Relaxed structures from a DFT study of CH2CC adsorbed on Co(0001)

They can include metastable forms and reference structures, such as a clean host or a free molecule. Learned potentials proposed many of the starting structures, and made any amorphous part.

A slab (C3Co64H2, net moment 102.8 μB), relaxed in rev-vdW-DF2 with the first 32 atoms held:
69
Lattice="9.913 0 0 -4.9565 8.5849 0 0 0 22.5" pbc="T T F"
Co 0 1.431 6
Co 2.478 1.431 6
Co 4.957 1.431 6
Co 7.435 1.431 6
Co -1.239 3.577 6
Co 1.239 3.577 6
Co 3.717 3.577 6
Co 6.196 3.577 6
Co -2.478 5.723 6
Co 0 5.723 6
Co 2.478 5.723 6
Co 4.957 5.723 6
Co -3.717 7.87 6
Co -1.239 7.87 6
Co 1.239 7.87 6
Co 3.717 7.87 6
Co 1.239 0.715 8.001
Co 3.717 0.715 8.001
Co 6.196 0.715 8.001
Co 8.674 0.715 8.001
Co 0 2.862 8.001
Co 2.478 2.862 8.001
Co 4.957 2.862 8.001
Co 7.435 2.862 8.001
Co -1.239 5.008 8.001
Co 1.239 5.008 8.001
Co 3.717 5.008 8.001
Co 6.196 5.008 8.001
Co -2.478 7.154 8.001
Co 0 7.154 8.001
Co 2.478 7.154 8.001
Co 4.957 7.154 8.001
Co 0.005 1.434 10.042
Co 2.492 1.417 10.047
Co 4.953 1.415 10.047
Co 7.441 1.435 10.041
Co 1.248 3.566 10.033
Co 3.723 3.567 10.036
Co 6.198 3.566 10.032
Co -2.46 5.713 10.049
Co -0.006 5.712 10.049
Co 2.484 5.72 10.029
Co 4.963 5.72 10.03
Co -3.72 7.874 10.023
Co -1.234 7.874 10.036
Co 1.253 7.874 10.02
Co 3.723 7.868 10.034
Co -1.233 3.594 10.056
Co 1.22 0.729 11.976
Co 6.221 0.729 11.975
Co 8.677 0.712 11.978
Co 2.486 2.85 11.976
Co 4.955 2.846 11.974
Co 0.005 2.866 11.981
Co 7.436 2.868 11.98
Co 1.277 4.983 11.958
Co 3.722 5 11.972
Co 6.165 4.983 11.957
Co -2.564 7.124 11.99
Co 0.095 7.128 11.987
Co 2.493 7.149 11.965
Co 4.951 7.15 11.966
Co 3.72 0.74 12.087
Co -1.234 4.993 12.129
C -1.237 7.871 13.225
C -1.235 6.547 13.503
C -1.243 5.292 14.159
H -2.165 4.968 14.651
H -0.325 4.957 14.652

A slab (C3Co64H2, net moment 103 μB), relaxed in rev-vdW-DF2 with the first 32 atoms held:
69
Lattice="9.913 0 0 -4.9565 8.5849 0 0 0 22.5" pbc="T T F"
Co 0 1.431 6
Co 2.478 1.431 6
Co 4.957 1.431 6
Co 7.435 1.431 6
Co -1.239 3.577 6
Co 1.239 3.577 6
Co 3.717 3.577 6
Co 6.196 3.577 6
Co -2.478 5.723 6
Co 0 5.723 6
Co 2.478 5.723 6
Co 4.957 5.723 6
Co -3.717 7.87 6
Co -1.239 7.87 6
Co 1.239 7.87 6
Co 3.717 7.87 6
Co 1.239 0.715 8.001
Co 3.717 0.715 8.001
Co 6.196 0.715 8.001
Co 8.674 0.715 8.001
Co 0 2.862 8.001
Co 2.478 2.862 8.001
Co 4.957 2.862 8.001
Co 7.435 2.862 8.001
Co -1.239 5.008 8.001
Co 1.239 5.008 8.001
Co 3.717 5.008 8.001
Co 6.196 5.008 8.001
Co -2.478 7.154 8.001
Co 0 7.154 8.001
Co 2.478 7.154 8.001
Co 4.957 7.154 8.001
Co 0.012 1.424 10.034
Co 4.969 1.428 10.016
Co 7.447 1.426 10.033
Co -1.229 3.568 10.033
Co 1.243 3.577 10.036
Co 3.723 3.572 10.029
Co 6.203 3.572 10.031
Co -2.469 5.714 10.016
Co 2.485 5.72 10.04
Co 4.963 5.721 10.029
Co -1.226 7.862 10.045
Co 3.72 7.866 10.036
Co 2.474 1.424 10.058
Co 0.005 5.739 10.051
Co -3.713 7.877 10.058
Co 1.228 7.857 10.051
Co 6.235 0.724 11.954
Co 8.691 0.707 11.975
Co 3.774 0.788 11.999
Co 0.016 2.851 11.975
Co 2.481 2.889 11.981
Co 4.968 2.865 11.961
Co 7.444 2.856 11.975
Co -1.227 4.969 11.954
Co 1.242 5.009 11.976
Co 3.724 5.004 11.973
Co 6.198 4.996 11.961
Co -2.513 7.068 11.999
Co 4.934 7.138 11.981
Co 2.478 7.152 11.976
Co 1.234 0.719 12.098
Co 0.017 7.145 12.122
C 2.477 0.001 13.268
C -1.337 7.922 13.522
C -0.235 7.289 14.148
H -0.405 6.326 14.638
H 0.51 7.922 14.641
